Relaxed point defects in Cs3In2Bi2 (Immm)

Each is one defect in a periodic cell, named by the atoms that it adds and removes. Nearby atoms may have rearranged, and its site needn't be the most stable one. Unless it was free, the lattice is the bulk crystal's, which may come from another functional.

One In vacancy (Bi16Cs24In15, net moment 1.2 μB), relaxed in r2SCAN+rVV10:
55
Lattice="-9.4678 6.1254 0 18.9356 0 0 0 0 -22.4446" pbc="T T T"
Cs 0 0 -22.434
Cs 4.731 0 -22.438
Cs 9.468 0 -22.433
Cs 14.204 0 -22.438
In -2.351 3.052 -21.063
In 2.351 3.052 -21.063
In 7.117 3.074 -21.063
In 11.819 3.074 -21.063
Bi -4.734 3.063 -19.428
Bi 0 3.061 -19.371
Bi 4.734 3.063 -19.428
Bi 9.468 3.065 -19.371
Cs 7.103 0 -18.252
Cs 11.832 0 -18.252
Cs 2.398 0 -18.219
Cs 16.537 0 -18.219
Cs -4.734 3.063 -15.446
Cs 4.734 3.063 -15.446
Cs 0 2.88 -15.253
Cs 9.468 3.245 -15.253
Bi 7.163 0 -14.283
Bi 11.772 0 -14.283
Bi 2.364 0 -14.161
Bi 16.572 0 -14.161
In 4.748 0 -12.71
In 14.187 0 -12.71
In 9.468 0 -12.596
Cs -2.319 2.971 -11.315
Cs 2.319 2.971 -11.315
Cs 7.149 3.155 -11.315
Cs 11.787 3.155 -11.315
In 0 0 -10.13
In 4.753 0 -9.864
In 14.182 0 -9.864
In 9.468 0 -9.837
Bi 2.365 0 -8.22
Bi 7.102 0 -8.177
Bi 11.833 0 -8.177
Bi 16.571 0 -8.22
Cs 0 3.031 -7.1
Cs -4.734 3.063 -7.061
Cs 4.734 3.063 -7.061
Cs 9.468 3.095 -7.1
Cs 2.377 0 -4.181
Cs 7.094 0 -4.168
Cs 11.842 0 -4.168
Cs 16.558 0 -4.181
Bi 0 3.062 -3.065
Bi 9.468 3.063 -3.065
Bi -4.734 3.063 -3.03
Bi 4.734 3.063 -3.03
In -2.355 3.07 -1.379
In 2.355 3.07 -1.379
In 7.113 3.055 -1.379
In 11.823 3.055 -1.379
